Relaxed structures: Fm-3m Au(111) on R-3m RbErO2(0001)

8 cells of Au(111) on 6 of RbErO2(0001), with [10-1] along [1-100]; the film is strained by +2.0% and +2.0% in the plane and −2.7% along its normal. The learned potential PET-MAD placed the film on the substrate, for up to three pairs of terminations. DFT then relaxed up to 6 Å on each side of the interface, with the rest of the substrate held and the rest of the film rigid, and the same atoms of each slab alone.

The interface (Au40Er18O36Rb18), relaxed in r2SCAN+rVV10:
112
Lattice="-5.1371 -2.9659 0 5.1371 -8.8978 0 0 0 44.8" pbc="T T F"
Rb 1.585 -8.973 6.56
Rb -0.128 -6.007 6.56
Rb -1.84 -3.042 6.56
O 3.359 -9.922 8.404
O 1.646 -6.956 8.404
O -0.066 -3.99 8.404
O 0.041 -9.859 8.511
O -1.671 -6.893 8.511
O -3.384 -3.927 8.511
Er 3.43 -7.903 9.509
Er 1.718 -4.937 9.509
Er 0.005 -1.972 9.509
Er 1.698 -10.881 9.657
Er -0.014 -7.915 9.657
Er -1.727 -4.949 9.657
O 5.099 -8.917 10.74
O 3.386 -5.951 10.74
O 1.674 -2.985 10.74
O 1.734 -8.881 10.792
O 0.021 -5.915 10.792
O -1.691 -2.95 10.792
Rb 0 -9.886 12.843
Rb -1.712 -6.921 12.843
Rb 1.712 -6.92 12.843
Rb -3.425 -3.955 12.843
Rb 0 -3.955 12.843
Rb -1.712 -0.989 12.843
O 0 -7.909 14.946
O 3.425 -7.909 14.946
O -1.712 -4.943 14.946
O 1.712 -4.943 14.946
O -3.425 -1.977 14.946
O 0 -1.977 14.946
Er 1.712 -8.898 16.076
Er 0 -5.932 16.076
Er 3.425 -5.932 16.076
Er -1.712 -2.966 16.076
Er 1.712 -2.966 16.076
Er 0 0 16.076
O 0 -9.886 17.206
O -1.712 -6.921 17.206
O 1.712 -6.92 17.206
O -3.425 -3.955 17.206
O 0 -3.955 17.206
O -1.712 -0.989 17.206
Rb 0 -7.909 19.309
Rb 3.425 -7.909 19.309
Rb -1.712 -4.943 19.309
Rb 1.712 -4.943 19.309
Rb -3.425 -1.977 19.309
Rb 0 -1.977 19.309
O -1.681 -8.879 21.413
O 1.687 -8.913 21.361
O -3.397 -5.913 21.414
O -0.026 -5.945 21.361
O -1.738 -2.98 21.362
O -5.108 -2.95 21.414
Er 1.718 -6.917 22.481
Er 0.004 -3.95 22.486
Er -1.708 -0.986 22.487
Er -0.011 -9.891 22.62
Er -1.721 -6.926 22.622
Er -3.44 -3.963 22.612
O 3.377 -7.935 23.562
O 1.667 -4.97 23.56
O -0.052 -2.007 23.569
O 1.766 -10.842 23.657
O 0.061 -7.873 23.66
O -1.656 -4.911 23.658
Rb 1.836 -8.827 25.61
Rb 0.147 -5.848 25.61
Rb -1.679 -2.942 25.6
Au 1.506 -10.322 28.91
Au -1.059 -8.827 28.882
Au 4.071 -8.826 28.89
Au 1.504 -7.335 28.914
Au -1.081 -5.858 28.924
Au -3.633 -4.374 28.894
Au 1.507 -4.376 28.9
Au -1.048 -2.893 28.946
Au 0.641 -8.82 31.229
Au -1.921 -7.35 31.232
Au 3.218 -7.336 31.227
Au 0.644 -5.851 31.235
Au -1.93 -4.37 31.241
Au -4.497 -2.891 31.231
Au 0.658 -2.889 31.239
Au -1.927 -1.394 31.236
Au -0.205 -10.314 33.529
Au 2.363 -8.831 33.529
Au -0.205 -7.348 33.529
Au -2.774 -5.865 33.529
Au 2.363 -5.865 33.529
Au -0.205 -4.382 33.529
Au -2.774 -2.899 33.529
Au -0.205 -1.416 33.529
Au 1.508 -10.318 35.829
Au -1.06 -8.835 35.829
Au 4.077 -8.835 35.829
Au 1.508 -7.352 35.829
Au -1.06 -5.869 35.829
Au -3.629 -4.386 35.829
Au 1.508 -4.386 35.829
Au -1.06 -2.903 35.829
Au 0.654 -8.834 38.181
Au -1.915 -7.351 38.181
Au 3.222 -7.351 38.181
Au 0.654 -5.868 38.181
Au -1.915 -4.385 38.181
Au -4.484 -2.902 38.181
Au 0.654 -2.902 38.181
Au -1.915 -1.419 38.181

The strained slab of Fm-3m Au(111) alone (Au40), relaxed in r2SCAN+rVV10:
40
Lattice="-5.1371 -2.9659 0 5.1371 -8.8978 0 0 0 22.4" pbc="T T F"
Au 1.494 -10.296 6.591
Au -1.076 -8.814 6.591
Au 4.063 -8.815 6.591
Au 1.493 -7.332 6.591
Au -1.074 -5.847 6.59
Au -3.641 -4.363 6.59
Au 1.496 -4.365 6.59
Au -1.071 -2.883 6.59
Au 0.636 -8.815 8.903
Au -1.931 -7.331 8.903
Au 3.205 -7.333 8.903
Au 0.637 -5.848 8.903
Au -1.931 -4.365 8.903
Au -4.5 -2.883 8.903
Au 0.638 -2.882 8.903
Au -1.932 -1.401 8.902
Au -0.211 -10.312 11.201
Au 2.357 -8.829 11.201
Au -0.211 -7.346 11.201
Au -2.78 -5.863 11.201
Au 2.357 -5.863 11.201
Au -0.211 -4.38 11.201
Au -2.78 -2.897 11.201
Au -0.211 -1.414 11.201
Au 1.502 -10.316 13.5
Au -1.066 -8.833 13.5
Au 4.071 -8.833 13.5
Au 1.502 -7.35 13.5
Au -1.066 -5.867 13.5
Au -3.635 -4.384 13.5
Au 1.502 -4.384 13.5
Au -1.066 -2.901 13.5
Au 0.648 -8.832 15.852
Au -1.921 -7.349 15.852
Au 3.216 -7.349 15.852
Au 0.648 -5.866 15.852
Au -1.921 -4.383 15.852
Au -4.489 -2.9 15.852
Au 0.648 -2.9 15.852
Au -1.921 -1.417 15.852
